Relaxed structures from a DFT study of these cases:
- an O vacancy with added H near the interface of amorphous HfO2 on amorphous In2O3
- an O vacancy near the interface of amorphous HfO2 on amorphous In2O3

They can include metastable forms and reference structures, such as a clean host or a free molecule. Learned potentials proposed many of the starting structures, and made any amorphous part.

A periodic cell (HHf40In52O157, charge +1), relaxed in HSE06:
250
Lattice="11 0 0 0 11 0 0 0 26.2338" pbc="T T T"
O 10.875 9.511 0.018
Hf 7.722 8.117 0.233
O 9.535 7.164 0.284
O 5.792 9.438 0.325
O 0.013 4.556 0.423
Hf 5.643 5.473 0.364
In 1.829 5.668 0.511
O 3.93 6.414 0.516
In 9.839 0.248 0.633
O 1.057 0.869 0.581
O 7.745 0.872 0.753
O 2.731 3.671 1.011
O 2.712 9.715 1.1
In 4.171 8.297 1.303
In 5.745 0.342 1.417
In 0.775 2.918 1.452
O 3.802 1.279 1.619
O 6.632 7.04 1.619
O 8.67 9.34 1.676
O 9.932 1.962 1.929
In 10.752 8.301 1.863
O 1.533 7.2 2.039
In 7.97 2.833 2.06
O 5.599 4.599 2.152
In 2.122 0.174 2.451
O 6.137 2.02 2.649
In 4.213 3.08 2.704
O 1.024 4.735 2.942
O 0.236 10.15 3.067
O 8.309 4.643 3.17
O 1.387 1.953 3.325
O 4.235 7.593 3.298
O 5.699 10.229 3.292
In 6.588 5.921 3.444
In 7.539 9.233 3.354
In 10.211 5.347 3.682
In 2.405 6.427 3.744
O 10.09 7.457 3.749
In 10.331 1.418 3.957
O 8.297 1.941 4.105
O 3.492 4.534 4.192
O 7.2 7.593 4.457
O 2.703 10.543 4.525
In 6.396 0.963 4.572
O 4.376 2.059 4.636
In 1.58 3.614 4.709
O 10.444 3.4 4.806
In 4.28 9.062 4.801
In 0.81 9.502 4.976
O 7.974 10.4 4.994
O 2.28 8.001 5.25
In 8.322 3.613 5.437
O 6.432 5.069 5.419
O 1.246 5.577 5.598
In 8.952 7.538 5.62
O 10.803 0.435 5.726
O 9.26 5.517 5.727
In 4.835 3.772 5.8
In 3.278 0.921 6.064
O 6.72 2.448 6.176
O 5.177 10.779 6.153
O 1.823 2.47 6.446
O 10.418 8.841 6.466
O 4.695 7.995 6.589
In 9.084 10.525 6.692
In 2.627 6.693 6.954
In 10.743 5.018 7.106
In 6.03 6.383 7.137
O 4.199 5.254 7.215
O 7.631 7.88 7.201
O 4.256 2.398 7.419
O 9.624 3.14 7.44
In 0.227 1.699 7.537
H 2.314 10.968 7.549
In 6.04 1.378 7.795
In 5.798 9.359 7.851
O 1.587 4.971 8.147
O 7.489 10.809 8.083
O 10.305 0.012 8.384
O 10.15 6.556 8.436
In 2.98 3.561 8.542
O 1.745 7.643 8.543
O 7.286 5.17 8.613
In 0.216 8.976 8.644
O 4.735 10.96 8.926
In 8.237 7.145 9.127
O 5.95 7.672 9.094
O 1.526 2.063 9.303
In 8.68 3.49 9.356
O 6.621 2.397 9.535
In 2.688 0.269 9.557
O 9.463 8.874 9.749
In 0.803 5.979 9.794
O 10.507 4.268 9.893
In 8.647 10.814 10.03
O 4.031 4.151 10.186
In 6.016 4.476 10.158
O 1.405 9.869 10.296
O 9.305 1.787 10.596
In 5.623 0.816 10.752
O 6.654 9.998 10.814
In 0.366 2.851 11.103
In 5.637 7.982 11.149
O 7.892 7.285 11.21
O 3.653 1.029 11.252
O 7.815 4.247 11.282
O 3.535 7.413 11.26
O 0.41 7.178 11.428
O 1.647 4.793 11.519
O 5.713 5.879 11.704
In 9.636 8.26 11.872
In 1.956 8.593 11.861
In 3.645 5.413 11.975
O 8.961 10.276 12.112
O 6.684 1.228 12.438
In 8.271 2.581 12.418
O 1.117 1.752 12.746
In 7.642 5.838 12.742
O 10.212 3.68 12.821
In 3.169 2.128 12.934
In 0.211 5.516 12.989
O 4.402 3.71 13.117
O 5.775 8.678 13.155
In 7.055 10.29 13.151
O 0.161 9.026 13.307
O 9.476 6.752 13.419
O 3.08 9.089 13.526
In 10.146 10.776 13.738
O 9.258 1.609 14.006
O 7.175 3.469 14.154
O 3.972 6.102 14.169
O 1.472 4.113 14.282
Hf 0.151 2.671 14.541
O 3.683 0.991 14.57
O 6.709 5.994 14.577
Hf 4.485 8.12 14.717
O 8.769 9.337 14.674
Hf 5.378 4.324 14.808
O 0.796 6.526 14.751
In 2.228 10.459 14.78
O 6.887 0.346 15.118
O 0.506 0.577 15.115
Hf 10.452 7.989 15.183
Hf 2.421 5.538 15.533
Hf 7.932 2.225 15.609
O 9.672 3.619 15.644
O 1.171 8.913 15.732
O 6.176 8.424 15.791
O 3.571 3.876 15.919
O 3.838 9.78 16.06
Hf 4.914 0.635 16.196
O 5.889 2.611 16.251
O 9.201 6.521 16.27
O 3.321 7.239 16.323
Hf 7.124 6.833 16.447
Hf 8.048 10.068 16.503
O 9.142 0.81 16.555
O 0.913 2.467 16.57
O 5.684 5.355 16.703
O 9.996 9.315 16.906
Hf 9.382 4.726 17.276
Hf 0.092 0.825 17.407
O 1.742 5.084 17.38
Hf 2.255 8.579 17.378
O 8.021 3.231 17.467
O 6.239 10.729 17.472
O 3.641 1.18 17.617
Hf 2.563 3.155 17.644
O 7.779 8.375 17.759
O 1.475 10.45 17.912
Hf 6.229 3.991 18.005
O 0.655 7.509 18.11
O 7.63 5.614 18.242
O 4.391 3.444 18.562
O 10.604 4.465 18.775
Hf 9.917 8.625 18.833
O 8.472 10.382 18.816
O 1.489 1.718 18.943
O 10.072 1.577 19.039
Hf 6.559 9.689 19.131
O 3.172 9.086 19.183
Hf 2.912 0.185 19.381
Hf 1.198 5.848 19.353
O 5.822 7.862 19.385
O 2.126 3.922 19.641
O 3.122 6.315 19.567
O 9.021 7.212 19.91
O 4.963 10.747 19.918
Hf 0.231 2.953 20.137
O 6.122 4.469 20.084
Hf 7.128 6.405 20.216
O 10.483 9.92 20.261
Hf 8.947 0.596 20.437
Hf 4.085 3.676 20.531
Hf 4.009 7.706 20.5
O 7.211 1.804 20.624
O 0.462 7.446 20.617
O 3.658 1.712 20.8
O 7.189 10.246 21.065
O 0.271 4.919 21.178
O 1.917 10.767 21.217
O 8.415 5.138 21.291
O 9.597 2.468 21.353
Hf 5.631 0.782 21.545
O 5.458 6.668 21.488
Hf 0.833 9.108 21.728
Hf 9.891 6.535 21.838
Hf 7.431 3.502 21.852
O 1.095 2.481 21.998
O 3.192 4.718 21.99
O 7.79 7.581 22.025
O 2.763 8.101 22.03
O 5.368 2.857 22.154
O 9.326 0.116 22.389
O 10.004 8.515 22.642
O 4.263 10.941 22.746
Hf 2.486 1.086 22.816
Hf 8.044 9.555 22.898
Hf 1.319 4.454 23.006
O 6.435 4.805 23.193
O 0.693 6.48 23.158
Hf 10.237 1.783 23.289
Hf 6.418 6.831 23.365
O 6.786 0.329 23.54
O 8.212 2.786 23.53
Hf 4.425 4.407 23.635
O 6.146 8.859 23.641
O 0.835 0.606 23.837
O 3.005 2.829 23.831
O 1.136 9.046 23.824
O 9.294 6.25 23.923
O 4.508 6.458 23.926
O 10.771 3.646 24.006
Hf 2.593 7.327 23.989
O 2.486 5.229 24.513
Hf 5.021 10.318 24.549
Hf 10.467 7.869 24.685
O 8.579 8.991 24.802
O 3.158 0.46 24.876
O 3.495 8.932 24.937
O 9.369 1.127 25.031
Hf 7.446 1.766 25.114
In 9.442 4.712 25.331
O 6.867 6.58 25.381
O 5.007 3.884 25.518
Hf 1.75 10.155 25.524
O 5.505 1.111 25.619
O 1.26 7.342 25.594
In 3.574 2.253 25.894
O 7.871 3.606 26.226

A periodic cell (Hf40In52O158), relaxed in r2SCAN:
250
Lattice="11 0 0 0 11 0 0 0 26.2338" pbc="T T T"
O 7.788 3.711 0.025
O 10.886 9.45 0.027
O 9.553 7.051 0.176
Hf 7.757 8.066 0.216
Hf 5.827 5.317 0.345
O 5.843 9.367 0.302
In 1.895 5.602 0.437
O 4.07 6.257 0.425
O 0.038 4.52 0.451
In 9.821 0.216 0.622
O 1.061 0.789 0.612
O 7.728 0.885 0.74
O 2.75 3.623 0.995
O 2.746 9.673 1.118
In 4.155 8.172 1.175
In 5.741 0.273 1.423
In 0.799 2.871 1.489
O 3.797 1.216 1.624
O 6.813 6.887 1.557
O 8.736 9.34 1.606
O 9.941 1.927 1.933
O 1.686 7.176 1.921
In 10.885 8.319 1.929
In 7.974 2.833 2.116
O 5.64 4.505 2.149
In 2.152 0.1 2.541
O 6.15 1.949 2.652
In 4.229 3.008 2.723
O 1.091 4.721 2.947
O 8.279 4.638 3.231
O 4.474 7.391 3.162
O 0.328 10.076 3.229
In 7.617 9.246 3.302
O 5.713 10.169 3.285
O 1.438 1.927 3.36
In 6.467 5.966 3.444
In 2.536 6.307 3.605
O 9.998 7.378 3.602
In 10.229 5.3 3.653
In 10.362 1.329 3.976
O 8.333 1.931 4.118
O 3.546 4.484 4.19
O 7.121 7.66 4.442
In 6.435 0.961 4.595
O 2.832 10.52 4.587
O 4.427 2.043 4.66
In 4.394 8.967 4.651
O 10.475 3.371 4.754
In 1.598 3.609 4.763
O 2.452 7.894 4.93
O 8.013 10.425 4.937
In 1.031 9.46 5.296
In 8.384 3.645 5.447
O 6.469 5.113 5.418
In 8.918 7.538 5.516
O 1.289 5.575 5.657
O 10.879 0.463 5.806
In 4.896 3.785 5.818
O 9.34 5.546 5.775
In 3.349 0.932 6.118
O 6.781 2.498 6.193
O 5.284 10.846 6.204
O 10.282 8.841 6.385
O 4.73 8.006 6.515
O 1.881 2.56 6.576
In 9.072 10.556 6.674
In 2.712 6.86 6.864
In 6.07 6.409 7.119
In 10.835 5.133 7.189
O 4.231 5.29 7.232
O 7.679 7.861 7.182
O 4.318 2.45 7.439
O 9.663 3.234 7.443
O 1.843 8.743 7.399
In 0.209 1.731 7.576
In 6.085 1.399 7.798
In 5.764 9.396 7.819
O 7.486 10.801 8.106
O 1.726 5.293 8.248
O 10.239 0.046 8.418
In 2.957 3.623 8.484
O 7.349 5.217 8.629
O 10.404 6.766 8.556
In 0.155 8.948 8.567
O 4.685 10.997 8.924
In 8.29 7.188 9.105
O 5.974 7.7 9.052
In 8.656 3.514 9.344
O 1.498 2.099 9.352
In 2.614 0.215 9.545
O 6.654 2.442 9.546
O 9.432 8.893 9.802
O 10.498 4.303 9.879
In 0.876 5.906 10.018
In 8.642 10.859 10.015
In 5.972 4.541 10.107
O 4.043 3.892 10.245
O 1.254 9.815 10.274
O 3.073 6.696 10.403
O 9.286 1.838 10.645
In 5.534 0.902 10.748
O 6.626 10.088 10.849
O 3.526 8.01 10.917
In 0.299 2.792 11.118
In 5.722 8.091 11.089
O 7.837 7.294 11.211
O 7.735 4.322 11.319
O 3.552 0.825 11.354
O 0.401 7.147 11.591
O 1.575 4.614 11.651
O 5.56 5.971 11.657
In 9.578 8.269 11.897
In 1.813 8.723 11.949
In 3.595 5.222 11.964
O 8.925 10.31 12.123
In 8.203 2.641 12.434
O 6.583 1.319 12.47
O 0.993 1.638 12.818
In 7.504 5.886 12.779
In 3.075 2.058 12.937
O 10.148 3.652 12.851
In 0.099 5.485 13.077
O 5.765 8.689 13.15
In 7.002 10.364 13.141
O 4.381 3.606 13.166
O 0.122 9.048 13.355
O 9.368 6.776 13.465
O 3.058 8.987 13.578
In 10.131 10.831 13.714
O 9.168 1.623 14.039
O 3.817 6.067 14.072
O 7.159 3.596 14.217
O 1.413 4.066 14.329
O 3.624 0.966 14.605
Hf 0.094 2.638 14.594
O 6.444 6.144 14.564
Hf 4.528 8.03 14.687
O 8.747 9.364 14.693
Hf 5.301 4.31 14.842
O 0.681 6.486 14.833
In 2.198 10.42 14.815
O 6.833 0.362 15.13
O 0.452 0.538 15.189
Hf 10.392 8.017 15.228
Hf 2.349 5.527 15.536
Hf 7.88 2.239 15.632
O 9.634 3.637 15.664
O 1.157 8.865 15.747
O 6.168 8.487 15.827
O 3.521 3.873 15.936
O 3.816 9.742 16.093
Hf 4.876 0.6 16.21
O 5.84 2.61 16.258
O 9.117 6.532 16.263
O 3.342 7.182 16.316
Hf 7.07 6.864 16.486
Hf 8.011 10.078 16.509
O 9.085 0.833 16.58
O 0.858 2.448 16.61
O 5.654 5.348 16.729
O 9.989 9.361 16.925
Hf 9.339 4.739 17.293
Hf 0.048 0.779 17.429
O 1.692 5.066 17.389
Hf 2.277 8.544 17.369
O 7.993 3.227 17.497
O 6.218 10.749 17.506
O 3.61 1.169 17.631
Hf 2.519 3.135 17.661
O 7.777 8.381 17.764
O 1.457 10.415 17.914
Hf 6.198 3.981 18.027
O 0.635 7.491 18.081
O 7.599 5.619 18.257
O 4.356 3.434 18.561
O 10.562 4.464 18.785
O 8.46 10.384 18.83
Hf 9.936 8.631 18.85
O 10.03 1.585 19.048
O 1.454 1.687 18.968
Hf 6.549 9.685 19.148
O 3.154 9.074 19.178
Hf 1.172 5.841 19.346
O 5.803 7.848 19.329
Hf 2.89 0.168 19.386
O 3.103 6.304 19.532
O 2.095 3.908 19.642
O 9.016 7.215 19.891
O 4.938 10.718 19.937
Hf 0.198 2.946 20.142
O 6.097 4.455 20.092
Hf 7.118 6.402 20.207
O 10.484 9.938 20.265
Hf 8.916 0.604 20.448
Hf 4.066 3.654 20.536
Hf 4 7.691 20.471
O 7.178 1.798 20.605
O 0.456 7.457 20.584
O 3.64 1.698 20.799
O 7.173 10.243 21.077
O 0.254 4.922 21.174
O 1.901 10.767 21.22
O 8.41 5.132 21.26
O 9.551 2.499 21.362
O 5.453 6.671 21.449
Hf 5.608 0.772 21.562
Hf 0.837 9.104 21.724
Hf 7.43 3.494 21.839
Hf 9.88 6.532 21.824
O 1.064 2.478 21.998
O 3.175 4.71 21.975
O 7.786 7.587 21.997
O 2.768 8.104 22.003
O 5.352 2.841 22.163
O 9.311 0.135 22.398
O 10.011 8.526 22.619
Hf 2.447 1.064 22.839
O 4.24 10.913 22.751
Hf 8.053 9.555 22.902
Hf 1.3 4.446 23.001
O 0.708 6.492 23.131
O 6.426 4.807 23.153
Hf 10.204 1.817 23.313
Hf 6.411 6.83 23.338
O 6.773 0.339 23.544
O 8.174 2.795 23.538
Hf 4.425 4.388 23.622
O 6.149 8.858 23.616
O 2.989 2.808 23.819
O 4.493 6.452 23.846
O 1.169 9.072 23.81
O 0.79 0.634 23.862
O 9.297 6.254 23.856
O 10.743 3.687 24.017
Hf 2.609 7.319 23.955
O 2.491 5.209 24.501
Hf 5.028 10.293 24.547
Hf 10.489 7.861 24.659
O 8.611 8.999 24.789
O 3.137 0.418 24.868
O 9.336 1.167 25.048
O 3.53 8.875 24.974
Hf 7.399 1.8 25.132
O 6.889 6.564 25.314
In 9.442 4.825 25.411
O 5.067 3.782 25.456
O 5.486 1.06 25.627
O 1.29 7.329 25.558
Hf 1.76 10.114 25.576
In 3.576 2.206 25.894
